Relaxed surfaces of TlMgF3 (Fd-3m)

Miller indices refer to the conventional cell with roughly a = 10.6 Å. A slab's termination, or an adsorbate's site, needn't be the most stable one. Unless it was free, the lattice is the bulk crystal's, which may come from another functional.

A (110) slab (36 F, 12 Mg and 12 Tl atoms), relaxed in r2SCAN+rVV10 with the first 24 atoms held:
60
Lattice="7.4655 0 0 0 10.5578 0 0 0 25.5982" pbc="T T F"
Mg 1.866 2.639 10.933
Tl 5.599 2.639 10.933
Tl 1.866 7.918 10.933
Mg 5.599 7.918 10.933
F 0.449 3.959 11.382
F 3.284 3.959 11.382
F 4.182 6.599 11.382
F 7.017 6.599 11.382
Tl 0 0 12.799
Tl 3.733 0 12.799
F 1.866 1.954 12.799
F 5.599 4.594 12.799
Mg 0 5.279 12.799
Mg 3.733 5.279 12.799
F 1.866 5.964 12.799
F 5.599 8.603 12.799
F 0.449 3.959 14.217
F 3.284 3.959 14.217
F 4.182 6.599 14.217
F 7.017 6.599 14.217
Mg 1.866 2.639 14.665
Tl 5.599 2.639 14.665
Tl 1.866 7.918 14.665
Mg 5.599 7.918 14.665
Tl 1.866 9.247 6.235
F 0.506 0.627 7.456
F 3.227 0.627 7.456
F 0.33 8.292 7.981
F 3.403 8.292 7.981
Mg 1.866 1.404 8.56
F 5.599 0.012 8.756
Tl 0.115 5.87 8.841
Tl 3.618 5.87 8.841
Mg 3.828 9.978 8.867
Mg 7.37 9.978 8.867
F 1.866 3.252 8.969
F 5.599 7.16 9.151
F 1.866 9.995 9.287
F 0.51 1.367 10.161
F 3.222 1.367 10.161
F 4.169 9.213 10.611
F 7.029 9.213 10.611
F 4.169 9.213 14.988
F 7.029 9.213 14.988
F 0.51 1.367 15.437
F 3.222 1.367 15.437
F 1.866 9.995 16.312
F 5.599 7.16 16.447
F 1.866 3.252 16.629
Mg 3.828 9.978 16.732
Mg 7.37 9.978 16.732
F 5.599 0.012 16.842
Tl 0.115 5.87 16.757
Tl 3.618 5.87 16.757
Mg 1.866 1.404 17.038
F 0.33 8.292 17.618
F 3.403 8.292 17.618
F 0.506 0.627 18.143
F 3.227 0.627 18.143
Tl 1.866 9.247 19.363

A (211) slab (60 F, 20 Mg and 20 Tl atoms), relaxed in r2SCAN+rVV10 with the first 40 atoms held:
100
Lattice="7.4655 0 0 0 18.2866 0 0 0 25.9939" pbc="T T F"
F 1.866 0.395 11.21
F 1.866 14.11 11.21
F 4.182 1.919 11.51
F 7.017 1.919 11.51
F 4.182 6.491 11.51
F 7.017 6.491 11.51
Mg 0 0 11.769
Mg 3.733 0 11.769
Tl 0 9.143 11.769
Tl 3.733 9.143 11.769
F 0.449 11.796 12.028
F 3.284 11.796 12.028
F 0.449 16.367 12.028
F 3.284 16.367 12.028
F 5.599 4.176 12.329
F 5.599 17.891 12.329
Tl 1.866 6.096 12.847
Mg 5.599 6.096 12.847
Mg 1.866 15.239 12.847
Tl 5.599 15.239 12.847
F 5.599 8.015 13.365
F 5.599 12.587 13.365
F 0.449 0.395 13.665
F 3.284 0.395 13.665
F 0.449 14.11 13.665
F 3.284 14.11 13.665
Tl 0 3.048 13.924
Tl 3.733 3.048 13.924
Mg 0 12.191 13.924
Mg 3.733 12.191 13.924
F 4.182 5.7 14.184
F 7.017 5.7 14.184
F 4.182 10.272 14.184
F 7.017 10.272 14.184
F 1.866 11.796 14.484
F 1.866 16.367 14.484
Mg 1.866 0 15.002
Tl 5.599 0 15.002
Tl 1.866 9.143 15.002
Mg 5.599 9.143 15.002
Tl 5.599 7.254 7.016
Tl 3.883 3.205 7.329
Tl 7.316 3.205 7.329
F 3.972 0.685 7.42
F 7.226 0.685 7.42
F 0.17 5.745 7.699
F 3.563 5.745 7.699
F 5.599 16.482 8.127
Tl 1.866 17.748 8.091
Mg 5.599 0.089 8.538
F 5.599 2.149 8.979
F 0.053 8.153 9.013
F 3.68 8.153 9.013
Mg 1.866 8.498 9.15
F 5.599 6.362 9.235
F 0.251 12.616 9.519
F 3.482 12.616 9.519
Mg 3.783 6.094 9.592
Mg 7.415 6.094 9.592
Tl 3.779 15.26 9.626
Tl 7.419 15.26 9.626
F 4.143 18.004 9.882
F 7.055 18.004 9.882
Tl 1.866 2.418 10.013
F 4.01 4.165 9.954
F 7.189 4.165 9.954
F 1.866 6.608 9.991
F 1.866 10.18 10.016
Tl 5.599 11.665 10.429
Mg 5.599 3.08 10.703
Mg 1.866 12.247 10.663
F 1.866 1.992 15.503
F 1.866 6.529 15.73
F 4.144 8.024 15.796
F 7.054 8.024 15.796
F 4.034 12.52 15.832
F 7.164 12.52 15.832
Mg 3.816 6.147 16.009
Mg 7.382 6.147 16.009
F 0.422 18.038 16.337
F 3.31 18.038 16.337
F 0.48 4.382 16.597
F 3.253 4.382 16.597
F 5.599 5.812 16.719
F 5.599 10.296 16.658
Mg 5.599 12.14 16.776
Tl 1.866 12.162 16.97
Tl 0.112 15.343 16.962
Tl 3.62 15.343 16.962
Mg 1.866 3.076 17.108
F 5.599 13.639 17.861
F 5.599 0.82 17.985
F 0.431 2.198 18.059
F 3.302 2.198 18.059
Mg 0.079 0.267 18.19
Mg 3.654 0.267 18.19
Tl 5.599 3.47 18.246
F 4.144 16.785 18.64
F 7.054 16.785 18.64
F 1.866 0.077 18.834

A (110) slab (60 F, 20 Mg and 20 Tl atoms), relaxed in r2SCAN+rVV10 with the first 32 atoms held:
100
Lattice="7.4655 0 0 0 10.5578 0 0 0 33.0637" pbc="T T F"
F 0.449 3.959 14.217
F 3.284 3.959 14.217
F 4.182 6.599 14.217
F 7.017 6.599 14.217
Mg 1.866 2.639 14.665
Tl 5.599 2.639 14.665
Tl 1.866 7.918 14.665
Mg 5.599 7.918 14.665
F 0.449 1.32 15.114
F 3.284 1.32 15.114
F 4.182 9.238 15.114
F 7.017 9.238 15.114
Mg 0 0 16.532
Mg 3.733 0 16.532
F 5.599 0.685 16.532
F 1.866 3.324 16.532
Tl 0 5.279 16.532
Tl 3.733 5.279 16.532
F 5.599 7.233 16.532
F 1.866 9.873 16.532
F 0.449 1.32 17.949
F 3.284 1.32 17.949
F 4.182 9.238 17.949
F 7.017 9.238 17.949
Mg 1.866 2.639 18.398
Tl 5.599 2.639 18.398
Tl 1.866 7.918 18.398
Mg 5.599 7.918 18.398
F 0.449 3.959 18.847
F 3.284 3.959 18.847
F 4.182 6.599 18.847
F 7.017 6.599 18.847
Tl 1.866 9.43 6.235
F 0.493 0.713 7.555
F 3.24 0.713 7.555
F 0.244 8.435 7.884
F 3.489 8.435 7.884
Mg 1.866 1.44 8.674
Tl 0.167 6.09 8.788
Tl 3.565 6.09 8.788
Mg 3.84 10.028 8.946
Mg 7.358 10.028 8.946
F 5.599 0.197 8.955
F 1.866 3.307 9.01
F 5.599 7.188 9.224
F 1.866 9.98 9.352
Tl 5.599 2.88 10.071
F 0.506 1.414 10.217
F 3.227 1.414 10.217
F 4.172 9.144 10.624
F 7.027 9.144 10.624
Mg 1.866 2.838 10.974
Mg 5.599 7.842 11.075
F 0.351 3.941 11.356
F 3.382 3.941 11.356
F 4.091 6.593 11.358
F 7.107 6.593 11.358
Tl 1.866 8.15 11.445
Tl 3.908 0.241 12.747
Tl 7.29 0.241 12.747
F 1.866 1.935 12.756
F 5.599 4.572 12.796
Mg 3.753 5.241 12.782
Mg 7.445 5.241 12.782
F 1.866 5.888 12.777
F 5.599 8.609 12.846
F 5.599 8.609 20.218
Tl 3.908 0.241 20.317
Tl 7.29 0.241 20.317
F 1.866 1.935 20.308
F 5.599 4.572 20.268
Mg 3.753 5.241 20.282
Mg 7.445 5.241 20.282
F 1.866 5.888 20.287
Tl 1.866 8.15 21.618
F 0.351 3.941 21.708
F 3.382 3.941 21.708
F 4.091 6.593 21.706
F 7.107 6.593 21.706
Mg 5.599 7.842 21.989
Mg 1.866 2.838 22.089
F 4.172 9.144 22.44
F 7.027 9.144 22.44
F 0.506 1.414 22.846
F 3.227 1.414 22.846
Tl 5.599 2.88 22.993
F 1.866 9.98 23.712
F 5.599 7.188 23.84
F 5.599 0.197 24.109
F 1.866 3.307 24.054
Mg 3.84 10.028 24.117
Mg 7.358 10.028 24.117
Tl 0.167 6.09 24.275
Tl 3.565 6.09 24.275
Mg 1.866 1.44 24.389
F 0.244 8.435 25.18
F 3.489 8.435 25.18
F 0.493 0.713 25.509
F 3.24 0.713 25.509
Tl 1.866 9.43 26.829

A (211) slab (96 F, 32 Mg and 32 Tl atoms), relaxed in r2SCAN+rVV10 with the first 60 atoms held:
160
Lattice="7.4655 0 0 0 18.2866 0 0 0 32.4592" pbc="T T F"
F 5.599 8.015 13.365
F 5.599 12.587 13.365
F 0.449 0.395 13.665
F 3.284 0.395 13.665
F 0.449 14.11 13.665
F 3.284 14.11 13.665
Tl 0 3.048 13.924
Tl 3.733 3.048 13.924
Mg 0 12.191 13.924
Mg 3.733 12.191 13.924
F 4.182 5.7 14.184
F 7.017 5.7 14.184
F 4.182 10.272 14.184
F 7.017 10.272 14.184
F 1.866 11.796 14.484
F 1.866 16.367 14.484
Mg 1.866 0 15.002
Tl 5.599 0 15.002
Tl 1.866 9.143 15.002
Mg 5.599 9.143 15.002
F 1.866 1.919 15.52
F 1.866 6.491 15.52
F 4.182 8.015 15.82
F 7.017 8.015 15.82
F 4.182 12.587 15.82
F 7.017 12.587 15.82
Mg 0 6.096 16.08
Mg 3.733 6.096 16.08
Tl 0 15.239 16.08
Tl 3.733 15.239 16.08
F 0.449 4.176 16.339
F 3.284 4.176 16.339
F 0.449 17.891 16.339
F 3.284 17.891 16.339
F 5.599 5.7 16.639
F 5.599 10.272 16.639
Mg 1.866 3.048 17.157
Tl 5.599 3.048 17.157
Tl 1.866 12.191 17.157
Mg 5.599 12.191 17.157
F 5.599 0.395 17.675
F 5.599 14.11 17.675
F 0.449 1.919 17.975
F 3.284 1.919 17.975
F 0.449 6.491 17.975
F 3.284 6.491 17.975
Mg 0 0 18.235
Mg 3.733 0 18.235
Tl 0 9.143 18.235
Tl 3.733 9.143 18.235
F 4.182 11.796 18.494
F 7.017 11.796 18.494
F 4.182 16.367 18.494
F 7.017 16.367 18.494
F 1.866 4.176 18.794
F 1.866 17.891 18.794
Mg 1.866 6.096 19.312
Tl 5.599 6.096 19.312
Tl 1.866 15.239 19.312
Mg 5.599 15.239 19.312
Tl 5.599 7.406 7.121
F 4.037 0.69 7.383
F 7.161 0.69 7.383
Tl 3.854 3.277 7.418
Tl 7.344 3.277 7.418
F 0.086 5.809 7.725
F 3.647 5.809 7.725
Tl 1.866 17.905 7.964
F 5.599 16.454 8.193
Mg 5.599 0.117 8.539
F 5.599 2.159 9.008
F 0.058 8.227 9.059
F 3.675 8.227 9.059
Mg 1.866 8.56 9.236
F 5.599 6.505 9.373
Tl 0.102 15.35 9.42
Tl 3.631 15.35 9.42
Mg 3.784 6.153 9.634
Mg 7.415 6.153 9.634
F 0.203 12.684 9.584
F 3.529 12.684 9.584
F 4.035 4.21 9.939
F 7.163 4.21 9.939
F 4.15 18.016 9.887
F 7.049 18.016 9.887
F 1.866 6.636 9.968
F 1.866 10.279 10.01
Tl 1.866 2.382 10.115
Tl 5.599 11.549 10.294
Mg 5.599 3.108 10.715
Mg 1.866 12.249 10.679
F 1.866 14.124 11.224
F 1.866 0.341 11.287
F 4.124 1.962 11.497
F 7.074 1.962 11.497
F 4.078 6.495 11.577
F 7.12 6.495 11.577
Mg 3.758 18.249 11.786
Mg 7.44 18.249 11.786
Tl 0.059 9.167 11.944
Tl 3.674 9.167 11.944
F 0.419 16.328 11.98
F 3.314 16.328 11.98
F 0.478 11.697 12.059
F 3.254 11.697 12.059
F 5.599 4.214 12.317
Tl 5.599 14.891 12.274
F 5.599 17.848 12.372
Mg 5.599 6.104 12.845
Mg 1.866 15.245 12.829
Tl 1.866 5.68 12.85
F 1.866 7.988 19.895
F 4.152 0.447 20.103
F 7.046 0.447 20.103
F 4.168 14.065 20.082
F 7.031 14.065 20.082
Mg 3.846 12.183 20.409
Mg 7.352 12.183 20.409
Tl 0.242 2.855 20.563
Tl 3.49 2.855 20.563
F 0.418 5.677 20.627
F 3.315 5.677 20.627
F 0.473 10.276 20.617
F 3.26 10.276 20.617
F 1.866 12.603 20.638
F 5.599 11.494 20.85
F 5.599 16.406 20.93
Tl 5.599 8.833 21.102
Mg 5.599 0.005 21.371
Mg 1.866 9.166 21.563
Tl 1.866 17.691 21.603
F 5.599 2.082 21.867
F 5.599 6.56 22.319
F 0.36 8.063 22.29
F 3.373 8.063 22.29
F 3.778 12.439 22.419
F 7.42 12.439 22.419
Mg 0.081 6.148 22.461
Mg 3.652 6.148 22.461
Mg 1.866 12.312 22.68
F 4.146 18.167 22.689
F 7.053 18.167 22.689
F 1.866 10.466 23.029
F 4.203 4.393 23.073
F 6.995 4.393 23.073
F 1.866 5.861 23.157
Tl 3.948 15.278 23.329
Tl 7.25 15.278 23.329
Tl 5.599 11.164 23.421
Mg 5.599 3.086 23.541
F 1.866 13.904 23.692
F 1.866 0.819 24.231
F 4.171 2.197 24.498
F 7.028 2.197 24.498
Mg 3.813 0.268 24.561
Mg 7.385 0.268 24.561
Tl 1.866 3.466 24.636
F 0.436 16.789 24.951
F 3.297 16.789 24.951
F 5.599 0.042 25.191

A (100) slab (24 F, 8 Mg and 8 Tl atoms), relaxed in r2SCAN+rVV10 with the first 14 atoms held:
40
Lattice="7.4655 0 0 0 7.4655 0 0 0 24.9578" pbc="T T F"
Tl 1.866 1.866 11.159
Mg 5.599 1.866 11.159
Tl 1.866 5.599 11.159
Mg 5.599 5.599 11.159
F 5.599 3.733 11.844
F 4.182 1.418 12.479
F 7.017 1.418 12.479
F 4.182 6.048 12.479
F 7.017 6.048 12.479
F 1.866 0 13.114
Mg 0 0 13.799
Mg 3.733 0 13.799
Tl 0 3.733 13.799
Tl 3.733 3.733 13.799
F 0.505 2.271 7.342
F 3.227 5.195 7.342
F 5.599 3.733 7.924
Tl 7.275 0.22 8.176
Tl 3.923 7.245 8.176
Mg 7.397 3.593 8.602
Mg 3.801 3.872 8.602
F 1.866 3.733 9.161
F 4.159 2.364 9.819
F 7.04 5.101 9.819
F 7.046 2.173 9.869
F 4.153 5.293 9.869
F 5.599 0 10.411
F 5.599 0 14.547
F 0.498 1.44 15.139
F 3.427 1.446 15.089
F 0.306 6.019 15.089
F 3.235 6.025 15.139
F 1.866 3.733 15.796
Mg 2.006 1.798 16.355
Mg 1.727 5.667 16.355
Tl 5.379 1.676 16.781
Tl 5.819 5.789 16.781
F 1.866 0 17.034
F 3.329 2.372 17.616
F 0.404 5.094 17.616

A (210) slab (60 F, 20 Mg and 20 Tl atoms), relaxed in r2SCAN+rVV10 with the first 38 atoms held:
100
Lattice="10.5578 0 0 -5.2789 11.804 0 0 0 26.204" pbc="T T F"
F -1.32 9.421 11.025
Tl 0 1.18 11.331
Mg 5.279 1.18 11.331
Tl -2.639 7.082 11.331
Mg 2.639 7.082 11.331
F 1.32 8.569 11.309
F 3.959 5.596 11.354
F 6.599 4.744 11.638
F -3.324 11.214 11.922
F 0.685 11.214 11.922
F 1.32 5.879 12.205
F 6.599 2.054 12.534
Tl 2.639 3.541 12.512
Mg 7.918 3.541 12.512
F -1.32 5.028 12.489
Mg 0 9.443 12.512
Tl 5.279 9.443 12.512
F 3.959 1.203 12.818
F -0.685 7.673 13.102
F 3.324 7.673 13.102
F 9.238 2.338 13.386
Mg 2.639 0 13.692
Tl 7.918 0 13.692
F 1.32 1.487 13.67
Mg 0 5.902 13.692
Tl 5.279 5.902 13.692
F -1.32 10.317 13.715
F 1.32 9.466 13.999
F 0.685 4.131 14.282
F 7.233 4.131 14.282
F -3.959 10.601 14.566
Mg 0 2.361 14.873
Tl 5.279 2.361 14.873
F 1.32 6.776 14.895
Tl -2.639 8.263 14.873
Mg 2.639 8.263 14.873
F 3.959 9.75 14.85
F -1.32 5.924 15.179
F 0.338 0.976 6.662
F 1.504 5.159 6.998
Tl 6.237 5.604 6.992
F 6.723 8.014 7.498
F 4.114 7.183 7.611
Tl 0.914 2.924 7.931
Mg 2.81 5.929 8.043
Mg 5.155 11.635 8.038
F -1.426 3.454 8.056
Tl 4.322 1.768 8.238
Tl -1.584 8.104 8.195
F 4.547 9.899 8.185
F -1.791 10.338 8.374
F 3.986 4.574 8.615
F 9.046 0.809 8.92
F 6.522 3.737 8.893
Mg 5.283 8.232 8.873
Mg 7.922 2.418 9.128
F 1.279 0.033 9.289
F 5.963 6.399 9.477
Tl 1.68 10.212 9.507
F 1.916 6.512 9.577
F 6.504 1.185 9.723
F -3.875 9.13 10.014
Tl -0.278 5.207 10.087
Mg -2.587 10.69 10.145
F 3.915 0.401 10.199
Mg 5.277 4.67 10.156
F 3.967 8.256 10.38
F 4.589 2.922 10.688
F 8.667 2.999 10.782
F 3.407 0.676 15.435
F 9.843 0.588 15.55
F 3.835 7.055 15.944
Mg 8.035 4.621 16.049
F -1.273 3.164 16.124
Mg 5.383 10.629 16.066
F 1.281 2.459 16.402
F 6.191 5.632 16.412
Tl -0.445 10.404 16.461
F 1.817 8.694 16.633
F 5.923 8.769 16.645
F 3.937 2.953 17.127
F 6.788 3.222 17.07
Tl 1.768 6.017 17.093
F -3.763 11.478 17.125
Mg 2.678 1.339 17.163
Mg 5.269 4.244 17.482
Mg 5.042 7.266 17.555
F 4.234 10.712 17.642
Tl 8.436 1.252 17.803
F -1.936 5.239 17.807
Mg 2.754 9.631 17.949
F 3.928 0.16 18.13
F 1.53 11.032 18.08
F 4.231 5.568 18.224
Tl -1.949 7.498 18.271
Tl 0.225 3.459 18.44
F 3.653 8.159 18.609
F 6.463 7.107 18.827
F 1.835 1.652 18.944
Tl -3.234 11.092 19.464

A (210) slab (96 F, 32 Mg and 32 Tl atoms), relaxed in r2SCAN+rVV10 with the first 58 atoms held:
160
Lattice="10.5578 0 0 -5.2789 11.804 0 0 0 33.2863" pbc="T T F"
F 9.238 2.338 13.386
Mg 2.639 0 13.692
Tl 7.918 0 13.692
F 1.32 1.487 13.67
Mg 0 5.902 13.692
Tl 5.279 5.902 13.692
F -1.32 10.317 13.715
F 1.32 9.466 13.999
F 0.685 4.131 14.282
F 7.233 4.131 14.282
F -3.959 10.601 14.566
Mg 0 2.361 14.873
Tl 5.279 2.361 14.873
F 1.32 6.776 14.895
Tl -2.639 8.263 14.873
Mg 2.639 8.263 14.873
F 3.959 9.75 14.85
F -1.32 5.924 15.179
F 3.324 0.59 15.463
F 9.873 0.59 15.463
F 3.959 7.06 15.747
F 6.599 6.208 16.03
F -1.32 3.235 16.075
Tl 2.639 4.722 16.053
Mg 7.918 4.722 16.053
Tl 0 10.624 16.053
Mg 5.279 10.624 16.053
F 1.32 2.383 16.359
F 1.954 8.853 16.643
F 5.964 8.853 16.643
F 6.599 3.519 16.927
Mg 2.639 1.18 17.233
Tl 7.918 1.18 17.233
F 3.959 2.667 17.211
Tl 0 7.082 17.233
Mg 5.279 7.082 17.233
F -3.959 11.498 17.256
F 3.959 10.646 17.54
F -1.954 5.312 17.824
F 4.594 5.312 17.824
F -1.32 11.781 18.107
Tl 0 3.541 18.414
Mg 5.279 3.541 18.414
F 3.959 7.956 18.436
Tl -2.639 9.443 18.414
Mg 2.639 9.443 18.414
F 1.32 10.93 18.391
F 6.599 7.105 18.72
F 1.954 1.771 19.004
F 5.964 1.771 19.004
F 1.32 8.24 19.288
Tl 0 0 19.594
Mg 5.279 0 19.594
F 6.599 4.415 19.617
Mg -2.639 5.902 19.594
Tl 2.639 5.902 19.594
F -1.32 7.389 19.572
F 3.959 3.564 19.9
F 0.526 1.157 6.822
F 1.575 5.129 6.982
Tl 6.325 5.572 7.057
F 6.783 8.002 7.533
F 4.125 7.215 7.624
Tl -1.479 8.335 8.016
F -1.483 3.546 8.062
Mg 2.832 5.943 8.056
Mg 5.238 11.741 8.093
Tl 0.858 3.1 8.174
F 4.65 9.984 8.18
Tl 4.274 1.734 8.274
F -1.966 10.537 8.322
F 4.015 4.597 8.639
Mg 5.304 8.26 8.845
F 9.051 0.86 8.904
F 6.525 3.76 8.94
Mg 7.942 2.466 9.184
F 1.249 0.185 9.457
F 5.977 6.449 9.545
Tl 1.811 10.272 9.51
F 1.874 6.512 9.561
F 6.518 1.214 9.744
F -3.91 9.2 10.011
Tl -0.518 5.516 10.146
Mg 5.287 4.689 10.189
Mg -2.614 10.743 10.161
F 3.932 0.406 10.279
F 3.947 8.259 10.34
F 4.588 2.931 10.736
F 8.802 3.023 10.806
F -1.328 9.373 10.914
F 3.893 5.538 11.337
Mg 2.615 7.09 11.318
F 1.354 8.594 11.317
Mg 5.309 1.192 11.391
Tl -0.219 0.903 11.513
F 6.635 4.731 11.613
Tl -2.929 7.359 11.557
F 0.741 11.192 11.834
Tl 2.282 3.336 11.871
F -3.313 11.171 11.952
F 1.244 5.86 12.116
Tl 5.099 9.491 12.446
F 6.676 2.061 12.477
Mg 7.957 3.579 12.539
F -1.357 5.1 12.504
Mg -0.003 9.436 12.471
F 3.972 1.267 12.866
F -0.689 7.674 13.056
F 3.329 7.662 13.084
F -0.65 10.026 20.216
F 3.41 10.05 20.184
F -1.366 4.653 20.514
Tl 8.195 2.189 20.732
Mg 2.663 2.347 20.736
F 3.91 0.789 20.807
F 1.297 3.779 20.753
Mg -0.003 8.212 20.801
Tl 5.003 7.879 20.873
F 6.646 0.064 21.056
F 0.64 6.433 21.269
F 7.208 6.438 21.434
F 1.35 1.156 21.681
Tl -2.781 10.474 21.668
Mg 0.035 4.71 21.944
F 1.395 8.985 21.906
Mg 2.539 10.531 21.859
Tl 5.803 3.966 22.02
F -1.417 8.347 22.251
F 3.455 2.987 22.407
F 9.08 0.256 22.505
F -0.626 2.921 22.669
F 3.867 9.411 22.91
F -1.226 5.528 23.21
Mg -2.497 6.985 23.154
Mg 0.351 1.286 23.343
Tl 4.711 0.823 23.441
F 1.339 4.841 23.422
F 6.266 8.118 23.446
F 4.093 5.439 23.493
F 1.606 10.948 23.62
F -4.444 11.171 23.757
F 7.069 1.802 24
Mg 2.894 3.874 24.044
F 6.818 5.661 24.143
Mg 8.249 0.309 24.31
F 1.772 2.177 24.343
Mg 5.259 6.665 24.301
Tl 1.794 8.557 24.329
Mg 5.085 9.65 24.524
F 9.7 1.395 24.887
F 4.343 2.842 24.946
Tl 8.436 3.659 24.904
F -1.839 7.622 24.881
F 4.209 7.915 25.151
F 3.601 10.624 25.304
Tl -2.033 9.879 25.446
Tl 0.301 5.835 25.463
F 2.391 4.421 25.874
F -4.19 9.417 25.92
Tl 2.712 2.159 26.638

A (100) slab (36 F, 12 Mg and 12 Tl atoms), relaxed in r2SCAN+rVV10 with the first 26 atoms held:
60
Lattice="7.4655 0 0 0 7.4655 0 0 0 30.2367" pbc="T T F"
F 5.599 3.733 11.844
F 4.182 1.418 12.479
F 7.017 1.418 12.479
F 4.182 6.048 12.479
F 7.017 6.048 12.479
F 1.866 0 13.114
Mg 0 0 13.799
Mg 3.733 0 13.799
Tl 0 3.733 13.799
Tl 3.733 3.733 13.799
F 5.599 0 14.484
F 0.449 1.418 15.118
F 3.284 1.418 15.118
F 0.449 6.048 15.118
F 3.284 6.048 15.118
F 1.866 3.733 15.753
Mg 1.866 1.866 16.438
Tl 5.599 1.866 16.438
Mg 1.866 5.599 16.438
Tl 5.599 5.599 16.438
F 1.866 0 17.123
F 0.449 2.315 17.758
F 3.284 2.315 17.758
F 0.449 5.15 17.758
F 3.284 5.15 17.758
F 5.599 3.733 18.392
F 0.571 2.335 7.363
F 3.162 5.131 7.363
F 5.599 3.733 7.931
Tl 7.248 0.292 8.126
Tl 3.95 7.173 8.126
Mg 7.399 3.613 8.635
Mg 3.799 3.852 8.635
F 1.866 3.733 9.272
F 4.165 2.325 9.801
F 7.033 5.141 9.801
F 7.019 2.176 9.863
F 4.179 5.29 9.863
F 5.599 0 10.405
Tl 1.929 1.705 11.047
Tl 1.804 5.761 11.047
Mg 5.578 1.831 11.161
Mg 5.62 5.635 11.161
Mg 0.036 3.711 19.076
Mg 3.697 3.754 19.076
Tl 0.161 0.062 19.189
Tl 3.571 7.403 19.189
F 1.866 3.733 19.832
F 4.042 2.313 20.374
F 7.007 2.298 20.436
F 4.191 5.167 20.436
F 7.156 5.153 20.374
F 5.599 0 20.965
Mg 5.48 1.933 21.602
Mg 5.718 5.533 21.602
Tl 2.159 2.084 22.111
Tl 1.574 5.382 22.111
F 5.599 3.733 22.305
F 4.201 1.295 22.874
F 6.997 6.17 22.874
